Relaxed structures: amorphous Y90Si10 oxide

A learned potential made each cell by melting and quenching, and DFT then relaxed it at 0 K.

A cell of the glass, with its volume free (O62Si4Y36), relaxed in r2SCAN+rVV10:
102
Lattice="11.2813 0 0 0 11.2813 0 0 0 11.2813" pbc="T T T"
O 7.178 4.135 0.215
O 10.926 2 0.304
O 5.644 1.738 0.453
Y 3.134 6.187 0.636
Y 6.278 6.03 0.704
O 10.361 7.466 0.688
Y 3.676 0.935 0.774
O 1.97 8.17 0.929
O 10.462 4.627 0.95
O 4.771 7.615 1.249
O 8.312 1.683 1.289
Y 1.168 3.438 1.296
O 1.419 0.024 1.414
O 9.333 10.253 1.451
O 7.751 7.361 1.562
Y 7.009 11.27 1.6
O 4.768 10.398 1.696
Y 10.184 0.904 2.117
Y 6.745 3.09 2.138
Y 0.028 9.04 2.092
O 5.349 4.797 2.346
O 3.054 2.313 2.41
Y 9.419 6.02 2.402
O 2.308 5.109 2.536
Y 3.364 8.802 2.541
O 8.5 4.048 2.946
O 0.208 2.477 3.081
O 6.006 1.384 3.39
Y 1.717 0.886 3.543
Y 7.249 8.082 3.607
O 9.686 8.212 3.577
O 7.233 10.27 3.621
O 11.209 10.698 3.616
Y 3.909 3.948 3.673
O 1.499 8.132 3.75
O 3.01 10.448 4.012
O 9.026 1.264 4.143
O 10.695 5.518 4.16
Y 5.126 10.788 4.227
O 5.059 8.323 4.279
Y 9.989 3.384 4.409
Y 1.492 6.104 4.358
O 7.957 6.252 4.542
Y 9.318 10.351 4.74
O 3.666 6.155 4.964
Y 7.216 1.652 5.321
O 2.54 2.743 5.303
O 5.575 3.478 5.358
Y 9.759 7.212 5.591
Si 4.389 7.501 5.572
Y 1.525 9.541 5.624
O 8.001 8.758 5.737
O 1.296 0.486 5.779
Y 6.953 5.075 5.995
O 5.122 0.469 6.128
O 8.394 3.4 6.071
O 10.673 9.28 6.184
Si 1.419 2.004 6.322
O 11.265 2.747 6.282
O 3.481 8.611 6.339
O 0.585 6.628 6.368
O 5.547 6.948 6.647
Y 4.336 2.443 6.86
O 8.365 0.602 6.993
O 8.439 6.452 7.464
O 2.251 1.967 7.741
Y 7.197 8.415 7.652
Y 9.517 2.403 7.76
Si 0.954 6.149 7.866
O 2.531 5.812 7.996
O 1.692 9.975 8.026
Y 3.859 10.733 8.027
Y 10.635 10.224 8.178
O 4.238 3.858 8.444
O 0.264 4.766 8.449
O 6.699 4.775 8.355
O 5.64 9.67 8.6
O 5.243 1.274 8.672
Y 4.577 6.074 8.668
O 10.832 1.022 8.755
Si 7.895 5.761 8.873
O 0.475 7.314 8.932
O 8.635 9.559 8.867
Y 7.177 0.159 8.983
Y 2.188 3.751 9.182
O 7.985 2.196 9.425
O 9.08 5.023 9.665
O 7.115 6.975 9.706
O 3.711 7.645 9.943
Y 5.817 3.13 9.96
Y 1.802 8.778 9.978
O 3.313 10.576 10.293
O 11.133 9.852 10.361
Y 0.852 0.617 10.51
Y 10.936 5.911 10.547
O 4.66 5.135 10.691
O 2.345 2.273 10.831
O 1.605 5.009 10.942
Y 5.019 9.208 10.881
O 7.002 10.193 10.986
Y 8.914 8.942 11.082
Y 9.087 3.15 11.152

A cell of the glass, with its volume free (O62Si4Y36), relaxed in r2SCAN+rVV10:
102
Lattice="11.3546 0 0 0 11.3546 0 0 0 11.3546" pbc="T T T"
O 5.451 6.256 0.021
O 8.739 1.761 0.11
O 5.272 2.401 0.123
O 8.043 4.699 0.222
Y 9.562 8.267 0.234
O 2.621 6.309 0.651
O 1.791 3.109 0.802
Y 5.951 8.608 0.796
Y 10.796 2.465 0.995
Y 4.686 0.503 1.115
Y 7.091 2.898 1.151
O 10.586 4.809 1.15
Y 2.184 8.603 1.163
Y 8.526 11.21 1.16
O 8.105 9.088 1.848
Y 4.424 5.778 1.945
O 11.345 7.964 1.853
O 6.815 0.911 2.101
Y 0.937 5.849 2.066
Si 2.234 2.867 2.348
O 10.244 0.038 2.434
O 5.046 10.203 2.491
O 9.073 2.83 2.587
O 3.431 1.778 2.734
O 5.938 4.115 2.678
O 5.654 7.42 2.71
O 0.856 2.168 2.942
O 1.99 9.984 2.921
O 2.799 4.269 2.966
O 2.872 7.189 3.064
Y 11.212 9.517 3.481
Y 7.977 4.421 3.716
O 8.968 6.26 3.656
Y 7.514 7.842 3.885
Y 4.063 8.858 3.961
Y 6.639 11.138 3.958
Y 10.157 1.578 4.083
O 0.504 5.64 4.123
Y 2.165 0.453 4.152
Y 4.739 3.132 4.368
O 9.455 8.836 4.727
O 6.133 9.303 4.908
Y 2.393 6.167 5.125
O 5.624 1.151 5.165
Y 10.445 6.787 5.18
O 0.812 8.209 5.222
O 0.17 11.296 5.161
O 8.448 0.466 5.252
O 8.991 3.217 5.275
O 6.607 3.785 5.261
O 0.102 2.868 5.549
O 3.277 10.487 5.461
O 4.038 4.768 5.608
O 6.921 6.725 5.749
O 2.677 1.814 5.954
O 3.713 7.835 5.965
Si 10.211 3.632 6.231
Y 9.429 10.201 6.435
Y 7.324 2.099 6.468
O 10.23 5.185 6.676
Y 2.037 9.118 6.754
Y 4.275 0.564 6.923
Y 5.942 5.156 6.852
Y 5.849 8.367 6.891
Y 0.675 1.292 7.067
O 1.695 5.383 7.078
O 5.163 2.73 7.159
Y 3.034 3.679 7.318
O 7.863 9.295 7.509
O 10.001 2.842 7.625
O 10.312 0.142 8.036
O 5.213 10.153 8.084
O 0.115 8.559 8.186
O 1.868 10.995 8.191
O 1.313 2.889 8.491
Y 0.151 4.807 8.536
O 5.503 6.755 8.463
O 7.388 1.172 8.59
O 7.056 4.296 8.589
O 2.618 8.27 8.859
O 3.963 1.207 9.046
Y 5.592 2.73 9.337
O 3.841 4.224 9.314
Si 1.071 7.893 9.326
Y 7.268 10.28 9.322
Y 9.398 1.806 9.4
O 1.118 6.335 9.684
Y 3.748 10.242 9.726
Y 0.097 10.632 9.678
Y 7.098 6.14 9.943
Y 3.663 6.392 9.988
O 10.242 3.788 10.245
Y 2.317 2.004 10.288
O 9.587 6.37 10.428
O 0.092 1.264 10.552
O 7.488 8.251 10.551
O 9.381 10.294 10.631
O 0.707 8.747 10.707
O 5.852 10.625 10.998
Si 9.612 4.947 11.214
O 3.924 8.615 11.234
O 2.781 0.052 11.322

A cell of the glass, with its volume free (O62Si4Y36), relaxed in r2SCAN+rVV10:
102
Lattice="11.2587 0 0 0 11.2587 0 0 0 11.2587" pbc="T T T"
Si 9.778 2.338 0.049
O 5.696 2.878 0.006
O 10.799 9.026 0.018
O 5.557 10.945 0.156
O 6.265 5.832 0.352
Y 9.194 10.578 0.426
Y 1.757 3.77 0.475
O 0.666 5.9 0.505
Y 4.299 1.309 0.795
O 3.008 7.57 0.782
O 10.866 3.173 0.941
Y 4.58 9.193 0.998
O 8.745 1.679 1.126
O 2.894 10.614 1.145
Y 0.727 7.754 1.614
Y 7.093 3.422 1.723
O 8.803 5.182 1.71
Y 4.389 5.957 1.715
O 11.061 11.135 1.679
Y 7.955 7.399 2.133
O 8.195 9.714 2.093
O 2.652 4.656 2.305
O 5.679 7.671 2.33
O 5.765 1.723 2.532
O 2.68 1.789 2.45
Y 10.645 1.668 2.839
O 10.03 7.702 2.787
O 5.558 4.499 2.905
O 4.881 10.165 3.013
O 1.227 9.14 3.225
Y 6.871 11.195 3.325
Y 10.298 9.838 3.413
Y 2.668 10.904 3.392
O 0.754 6.072 3.646
Y 4.16 2.835 3.678
Y 9.841 5.105 3.748
Si 2.214 5.373 3.692
O 9.088 0.558 3.819
O 8.141 3.538 3.835
O 3.295 6.611 3.917
O 7.966 6.417 4.113
Y 5.137 8.305 4.367
O 0.599 0.385 4.477
O 10.799 3.122 4.463
O 2.454 4.155 4.714
O 7.223 9.213 4.811
Y 6.58 4.865 4.858
Y 1.607 7.976 5.128
O 3.355 9.371 5.078
O 3.484 1.161 5.226
O 6.734 0.866 5.394
O 10.656 8.877 5.445
Y 8.757 2.188 5.49
Y 1.417 2.334 5.492
O 4.875 3.697 5.531
Y 8.873 7.619 5.662
O 5.504 6.607 5.977
O 9.693 5.636 6.226
O 1.796 6.359 6.52
Y 0.047 10.736 6.466
O 7.279 3.615 6.595
Y 7.409 10.41 6.604
O 9.329 0.217 6.708
Y 3.572 5.086 6.686
Y 3.43 10.779 6.834
Y 5.563 2.142 6.912
O 1.761 3.672 7.133
O 1.74 9.274 7.09
O 1.552 0.878 7.285
O 9.835 2.887 7.47
O 5.434 9.69 7.478
O 8.074 8.289 7.564
Y 0.37 5.287 7.685
Y 5.746 7.552 7.918
Y 8.596 4.581 7.986
O 7.106 1.065 8.193
O 4.345 3.536 8.21
O 4.299 0.814 8.385
O 4.061 6.326 8.64
Si 1.197 9.052 8.615
O 11.072 9.966 8.628
Y 9.21 1.121 8.659
Y 2.514 2.357 8.689
O 0.715 7.519 8.869
O 6.939 5.938 9.146
O 9.861 6.002 9.079
Y 9.64 8.298 9.309
Y 6.025 10.843 9.386
O 1.326 4.463 9.625
O 2.273 9.548 9.7
O 8.336 10.367 9.683
Y 5.23 4.474 9.915
Y 2.407 6.538 10.134
O 9.041 3.335 10.248
O 5.97 8.187 10.239
O 10.479 1.089 10.514
Si 6.896 6.87 10.534
O 2.324 1.753 10.811
O 8.391 7.309 11.033
O 3.568 4.928 11.139
Y 9.978 5.316 11.147
Y 1.212 10.987 11.149

A cell of the glass, with its volume free (O62Si4Y36), relaxed in r2SCAN+rVV10:
102
Lattice="11.3417 0 0 0 11.3417 0 0 0 11.3417" pbc="T T T"
Y 7.705 2.232 0.163
Y 7.464 9.188 0.208
Y 3.589 9.793 0.255
O 9.591 5.514 0.624
O 6.326 6.959 0.561
O 1.223 7.19 0.651
Si 4.751 6.691 0.802
O 6.831 4.183 0.876
Y 10.385 7.562 0.875
O 1.05 2.252 1.02
O 3.839 2.764 0.992
Y 11.092 11.318 1.039
O 9.653 9.645 1.432
O 4.584 11.157 1.515
O 4.04 7.91 1.625
O 4.347 5.379 1.699
O 1.789 10.492 1.798
O 9.687 3.31 2.136
Y 2.997 1.084 2.156
O 7.102 1.726 2.287
O 6.899 9.425 2.341
Y 2.312 6.366 2.377
Y 5.418 3.469 2.52
Y 8.568 5.17 2.554
O 9.516 7.157 2.901
O 10.823 0.876 2.993
Y 0.325 3.013 2.973
O 0.758 5.126 3.086
Y 5.961 11.312 3.204
O 4.583 1.712 3.425
Y 8.929 1.645 3.501
Y 5.511 8.058 3.457
O 6.529 5.438 3.597
Y 8.82 9.246 3.586
Y 1.745 9.8 3.969
O 1.747 7.562 4.068
O 4.153 9.584 4.165
O 2.182 0.818 4.382
O 8.135 11.222 4.401
O 9.597 4.882 4.592
Y 11.011 6.68 4.564
O 10.943 9.256 4.559
O 4.726 3.927 4.739
O 4.335 6.487 4.68
Si 5.492 5.336 4.853
O 7.11 8.342 4.851
O 11.053 2.742 5.226
O 5.614 0.284 5.406
Y 4.185 1.925 5.508
O 8.427 2.72 5.48
Si 9.764 3.678 5.669
Y 1.226 1.335 6.206
Y 2.674 7.209 6.189
O 6.188 5.392 6.324
O 9.541 7.529 6.316
O 2.099 9.354 6.324
Y 4.408 10.035 6.299
Y 7.508 0.743 6.409
O 0.658 6.083 6.466
O 2.514 3.125 6.577
Y 7.339 7.299 6.719
Y 10.698 9.386 6.715
O 4.729 8.013 7.054
O 3.233 0.414 7.248
O 5.673 2.514 7.23
O 9.989 4.209 7.182
O 8.71 10.303 7.439
O 0.11 11.321 7.448
Y 4.423 4.365 7.621
Y 1.075 4.263 7.778
O 6.201 10.855 7.957
O 8.474 1.727 8.084
Y 7.673 3.725 8.079
O 2.839 5.855 8.062
Y 10.276 6.472 8.095
O 8.231 5.937 8.348
O 0.301 8.3 8.522
O 7.113 8.488 8.588
Si 7.521 10.058 8.569
Y 1.824 10.285 8.648
Y 4.875 1.105 8.885
Y 10.075 0.764 9.137
O 0.333 2.572 9.151
O 5.832 5.117 9.16
Y 5.005 7.728 9.191
O 3.478 3.116 9.298
O 0.237 5.353 9.591
O 3.008 8.704 9.552
Y 1.785 6.932 9.873
O 8.072 10.693 9.963
O 3.278 0.147 10.085
O 8.645 3.769 10.085
O 6.07 2.296 10.171
O 0.591 11.239 10.261
Y 1.979 1.853 10.411
Y 7.813 5.802 10.569
O 8.857 7.733 10.721
O 5.466 9.255 10.651
Y 4.812 4 10.841
O 3.947 6.369 10.752
Y 10.57 3.72 11.035
O 9.77 1.485 11.229

A cell of the glass, with its volume free (O62Si4Y36), relaxed in r2SCAN+rVV10:
102
Lattice="11.2854 0 0 0 11.2854 0 0 0 11.2854" pbc="T T T"
O 6.182 4.423 0.239
Y 0.176 9.861 0.236
Y 1.694 3.261 0.279
Y 0.856 6.64 0.62
Y 3.816 8.423 0.727
Y 7.233 10.249 0.749
Y 9.697 1.256 0.759
O 3.445 4.497 0.907
O 9.432 5.807 0.883
Y 7.154 6.153 0.956
O 0.369 1.85 1.431
O 9.548 10.28 1.384
O 3.107 1.852 1.46
Y 4.991 3.002 1.451
O 0.773 4.827 1.914
O 0.257 8.345 1.893
O 2.606 7.113 2.094
O 5.849 0.788 2.18
O 7.567 8.432 2.296
O 2.595 10.337 2.421
O 5.042 8.808 2.579
O 7.768 3.768 2.81
Y 9.92 4.438 2.778
O 9.219 1.202 2.943
Y 2.854 5.066 2.931
O 6.086 6.378 2.875
Y 1.775 1.13 3.006
Y 9.737 8.582 3.028
Si 6.269 7.955 3.197
O 4.788 3.902 3.45
Y 7.184 1.791 3.614
Y 4.664 10.697 3.636
O 9.269 6.385 3.679
Y 1.949 8.467 3.66
O 2.139 3.186 4.012
Si 9.687 0.604 4.375
Y 6.746 4.95 4.491
O 3.403 0.857 4.62
O 9.319 10.285 4.612
O 0.014 0.751 4.655
O 2.968 6.468 4.836
O 6.375 8.194 4.798
O 0 8.347 4.816
O 10.266 3.82 4.881
O 6.368 11.112 4.993
O 3.418 9.348 5.153
Y 4.088 2.844 5.27
O 8.649 1.401 5.362
O 6.356 2.865 5.356
Y 0.883 3.001 5.726
Y 10.123 6.108 5.689
O 0.848 5.294 5.923
O 5.449 5.743 6.022
Si 2.387 5.72 6.152
Y 7.646 9.412 6.17
O 8.264 4.972 6.35
Y 11.014 10.079 6.305
Y 4.485 7.673 6.383
O 2.954 4.252 6.627
Y 3.214 11.032 6.672
Y 6.579 1.14 6.755
Y 9.222 2.98 6.823
O 2.028 1.657 7.045
O 4.574 1.453 7.156
O 10.172 0.666 7.377
O 2.425 6.792 7.387
O 9.469 9.366 7.538
O 7.344 7.753 7.654
O 1.342 10.296 7.742
O 11.157 3.303 7.827
Y 6.663 5.611 7.795
O 10.583 6.567 7.767
O 6.887 10.541 7.843
O 4.049 9.37 7.977
O 7.879 2.062 8.294
Y 0.81 5.165 8.467
Y 0.604 1.122 8.607
O 4.999 6.897 8.566
Y 3.688 2.726 8.708
O 5.505 4.053 8.854
Y 9.319 7.745 9.022
Y 2.137 8.554 8.972
Y 8.738 11.178 8.991
Y 5.923 8.816 9.23
O 2.499 4.325 9.621
O 8.48 5.551 9.762
O 2.237 1.581 10.041
Y 6.965 2.816 10.149
O 11.277 8.158 10.201
O 7.991 9.228 10.207
O 10.614 0.225 10.26
Y 4.346 5.554 10.275
O 11.152 4.949 10.448
O 4.964 1.966 10.55
O 2.649 7.071 10.577
Si 9.555 4.868 10.812
O 2.336 9.822 10.808
O 7.81 0.796 10.922
O 5.21 10.021 11.075
O 9.142 3.334 11.166
O 5.583 7.263 11.229
Y 3.642 0.339 11.25

A cell of the glass, with its volume free (O62Si4Y36), relaxed in r2SCAN+rVV10:
102
Lattice="11.3876 0 0 0 11.3876 0 0 0 11.3876" pbc="T T T"
O 1.279 0.347 0.098
O 4.761 11.202 0.134
Y 11.212 7.195 0.228
Y 8.86 10.407 0.231
O 7.802 0.99 0.444
Y 3.398 1.551 0.388
Y 2.358 9.882 0.665
O 10.655 2.714 0.807
O 4.462 8.829 0.961
O 8.229 3.595 1.13
O 3.977 4.588 1.13
O 9.281 6.569 1.098
Y 4.409 6.682 1.15
O 1.913 2.879 1.171
O 0.569 5.351 1.234
Y 6.058 4.001 1.261
O 0.626 8.802 1.436
O 5.026 2.029 1.921
Y 0.569 1.372 1.988
O 10.01 11.263 2.023
Y 9.97 4.626 2.101
O 7.412 9.511 2.21
Y 5.302 10.39 2.165
O 2.92 11.385 2.222
Y 8.597 1.558 2.417
O 6.12 6.065 2.432
Y 2.366 4.5 2.649
O 2.972 6.723 2.658
Y 7.918 7.373 2.712
Y 11.096 9.623 3.187
O 6.656 0.575 3.327
Si 5.627 1.867 3.423
O 10.003 2.949 3.544
O 6.547 3.232 3.552
O 8.724 5.574 3.844
O 1.672 2.365 3.975
O 0.355 0.094 4.222
O 1.023 5.599 4.233
O 9.487 8.609 4.21
O 4.202 9.533 4.193
O 3.857 4.358 4.403
Y 2.633 11.166 4.353
O 4.541 1.506 4.567
Y 5.664 5.563 4.577
Y 2.502 7.392 4.574
Y 7.986 10.331 4.562
O 6.912 7.741 4.823
O 1.29 9.189 4.804
O 8.973 0.859 4.855
Y 8.285 3.55 4.99
Y 11.151 2.043 5.229
Y 2.984 2.903 5.634
Si 0.719 5.361 5.797
O 4.296 6.776 5.787
Y 8.751 6.848 5.827
Y 5.3 8.755 5.893
O 7.227 5.096 6.144
O 6.52 10.568 6.136
O 10.578 5.688 6.191
O 6.908 2.266 6.319
O 0.99 3.827 6.337
O 3.011 0.473 6.411
Y 11.263 10.2 6.375
O 1.696 6.398 6.607
Y 5.29 0.871 6.712
O 9.524 3.047 6.68
O 9.132 10.02 6.829
O 11.001 0.838 7.068
Y 8.74 0.992 7.168
O 4.326 2.91 7.631
O 4.1 8.588 7.769
Y 6.764 3.765 7.941
Y 3.445 6.454 7.933
O 8.894 7.034 8.031
Y 10.394 4.498 8.114
O 0.804 10.151 8.234
Y 2.939 10.403 8.166
O 5.44 5.505 8.417
O 4.966 11.211 8.64
Y 8.508 9.055 8.723
O 7.547 1.852 8.879
Si 3.603 3.03 9.129
O 8.505 4.335 9.264
O 2.761 4.434 9.256
Y 0.355 0.688 9.352
O 11.033 2.837 9.423
O 2.53 1.827 9.508
O 6.716 7.614 9.537
Si 5.715 6.337 9.768
O 9.728 0.23 9.923
O 10.918 5.658 10.027
Y 5.052 9.243 10.137
O 2.87 9.491 10.087
O 7.172 10.156 10.146
Y 6.237 0.782 10.217
O 4.832 2.734 10.239
Y 8.595 6.288 10.247
O 4.275 6.968 10.188
Y 9.088 2.467 10.583
O 9.572 8.468 10.554
Y 0.911 3.944 10.885
O 6.428 5.545 10.985
